Relaxed structures from a DFT study of interstitial H at the I2 stacking fault on (0001) in CdS (P63mc)

They can include metastable forms and reference structures, such as a clean host or a free molecule. Learned potentials proposed many of the starting structures, and made any amorphous part.

A guest at one site (Cd96HS96, charge +1), relaxed in r2SCAN:
193
Lattice="12.4917 -7.2121 0 0 14.4242 0 -2.082 -1.202 27.0713" pbc="T T T"
Cd 12.489 -7.213 0.017
Cd 6.253 -3.608 0.014
Cd 10.405 -3.601 0.018
Cd 4.17 -0.001 0.017
Cd 8.336 -0.001 0.012
Cd 2.083 3.613 0.016
Cd 6.254 3.612 0.019
Cd 10.406 3.604 0.014
Cd 0.001 7.22 0.014
Cd 4.166 7.22 0.012
Cd 8.324 7.211 0.014
Cd 2.084 10.813 0.018
S 6.249 -3.605 2.556
S 10.412 -3.604 2.559
S 0.001 0.001 2.558
S 4.165 0.001 2.558
S 8.332 0.001 2.553
S 2.083 3.608 2.558
S 6.249 3.609 2.56
S 10.41 3.608 2.555
S 0.002 7.215 2.556
S 4.166 7.216 2.553
S 8.329 7.212 2.555
S 2.084 10.82 2.559
Cd 10.41 -6.009 3.387
Cd 4.167 -2.404 3.388
Cd 8.33 -2.402 3.387
Cd 2.083 1.204 3.388
Cd 6.249 1.202 3.383
Cd 10.411 1.205 3.386
Cd 0.002 4.811 3.388
Cd 4.165 4.812 3.383
Cd 8.331 4.81 3.392
Cd 2.085 8.416 3.387
Cd 6.248 8.415 3.386
Cd 0.001 12.021 3.387
S 10.413 -6.01 5.934
S 4.167 -2.403 5.936
S 8.333 -2.401 5.933
S 2.083 1.203 5.935
S 6.248 1.2 5.931
S 10.41 1.206 5.932
S 0.002 4.811 5.936
S 4.163 4.811 5.93
S 8.33 4.809 5.939
S 2.086 8.417 5.933
S 6.249 8.412 5.932
S 0.002 12.023 5.934
Cd 6.243 3.605 6.749
Cd 6.252 -3.607 6.75
Cd 10.412 -3.606 6.758
Cd 0.002 0.001 6.763
Cd 4.165 0.002 6.757
Cd 8.33 0.002 6.758
Cd 2.084 3.607 6.757
Cd 10.414 3.608 6.759
Cd 0.002 7.218 6.75
Cd 4.166 7.213 6.758
Cd 8.331 7.215 6.759
Cd 2.083 10.82 6.758
S 6.261 -3.612 9.302
S 10.414 -3.607 9.311
S 0.002 0.001 9.317
S 4.163 0.001 9.311
S 8.33 0.001 9.311
S 2.083 3.605 9.311
S 6.235 3.6 9.3
S 10.414 3.61 9.312
S 0.002 7.228 9.302
S 4.166 7.213 9.31
S 8.333 7.214 9.312
S 2.083 10.822 9.311
Cd 10.412 -6.009 10.133
Cd 4.179 -2.41 10.099
Cd 8.333 -2.401 10.128
Cd 2.084 1.203 10.131
Cd 6.248 1.2 10.128
Cd 10.409 1.205 10.129
Cd 0.002 4.824 10.1
Cd 4.163 4.811 10.128
Cd 8.317 4.802 10.099
Cd 2.087 8.418 10.128
Cd 6.248 8.412 10.129
Cd 0.002 12.022 10.132
S 10.421 -6.014 12.699
S 4.208 -2.427 12.659
S 8.34 -2.405 12.685
S 2.075 1.198 12.698
S 6.241 1.196 12.685
S 10.409 1.213 12.686
S 4.156 4.807 12.685
S 8.287 4.785 12.659
S 0.002 4.858 12.659
S 2.087 8.425 12.685
S 6.255 8.408 12.686
S 0.002 12.032 12.699
Cd 2.144 -1.235 13.438
Cd 0.002 2.475 13.44
Cd 10.351 5.977 13.438
Cd 8.329 -4.807 13.504
Cd 6.265 -1.202 13.515
Cd 10.405 -1.186 13.516
Cd 4.166 2.405 13.503
Cd 8.32 2.392 13.516
Cd 2.091 6.027 13.516
Cd 6.231 6.01 13.516
Cd 0.002 9.617 13.504
Cd 4.176 9.604 13.516
S 2.135 -1.23 16.035
S 0.002 2.464 16.037
S 10.36 5.982 16.035
S 8.32 -4.801 16.063
S 6.249 -1.204 16.07
S 10.413 -1.198 16.07
Cd 0.002 0.001 16.1
S 4.176 2.411 16.063
S 8.326 2.405 16.07
S 2.082 6.015 16.07
S 6.246 6.008 16.07
S 0.002 9.606 16.063
S 4.169 9.617 16.07
Cd 6.241 -3.6 16.92
Cd 10.374 -3.591 16.907
Cd 4.197 0.027 16.908
Cd 8.329 0.001 16.906
Cd 2.122 3.622 16.907
Cd 6.255 3.612 16.919
Cd 10.418 3.568 16.907
Cd 0.002 7.205 16.92
Cd 4.166 7.213 16.905
Cd 8.299 7.239 16.908
Cd 2.077 10.78 16.907
H 0.002 0.001 18.505
S 6.246 -3.604 19.466
S 10.396 -3.599 19.455
S 4.179 0.012 19.455
S 8.329 0.002 19.453
S 2.099 3.613 19.455
S 6.249 3.608 19.465
S 10.414 3.591 19.454
S 0.002 7.212 19.466
S 4.166 7.214 19.453
S 8.317 7.224 19.455
S 2.081 10.803 19.455
S 0.002 0.002 19.849
Cd 8.319 -4.8 20.329
Cd 6.263 -1.202 20.309
Cd 10.405 -1.187 20.308
Cd 4.176 2.412 20.329
Cd 8.321 2.393 20.308
Cd 2.09 6.025 20.308
Cd 6.232 6.01 20.308
Cd 0.002 9.606 20.329
Cd 4.174 9.605 20.308
Cd 2.242 -1.292 20.39
Cd 0.002 2.59 20.391
Cd 10.253 5.92 20.39
S 6.247 -1.199 22.849
S 10.411 -1.201 22.848
S 8.331 2.406 22.848
S 2.084 6.011 22.849
S 6.248 6.013 22.848
S 4.165 9.618 22.848
S 8.33 -4.807 22.863
S 2.093 -1.206 22.902
S 0.002 2.417 22.903
S 4.165 2.405 22.863
S 10.402 6.006 22.902
S 0.002 9.619 22.862
Cd 6.243 -3.602 23.698
Cd 10.396 -3.591 23.724
Cd 0.002 0.001 23.729
Cd 4.184 0.009 23.724
Cd 8.33 0.002 23.695
Cd 2.099 3.621 23.724
Cd 6.252 3.61 23.698
Cd 10.408 3.588 23.724
Cd 0.001 7.209 23.698
Cd 4.166 7.214 23.695
Cd 8.31 7.221 23.724
Cd 2.087 10.8 23.724
S 6.246 -3.604 26.238
S 8.33 0.002 26.236
S 6.249 3.608 26.237
S 0.001 7.212 26.238
S 4.166 7.214 26.236
S 10.408 -3.602 26.257
S 0.002 0.002 26.258
S 4.169 0.004 26.257
S 2.087 3.61 26.257
S 10.411 3.603 26.257
S 8.326 7.216 26.257
S 2.084 10.815 26.257
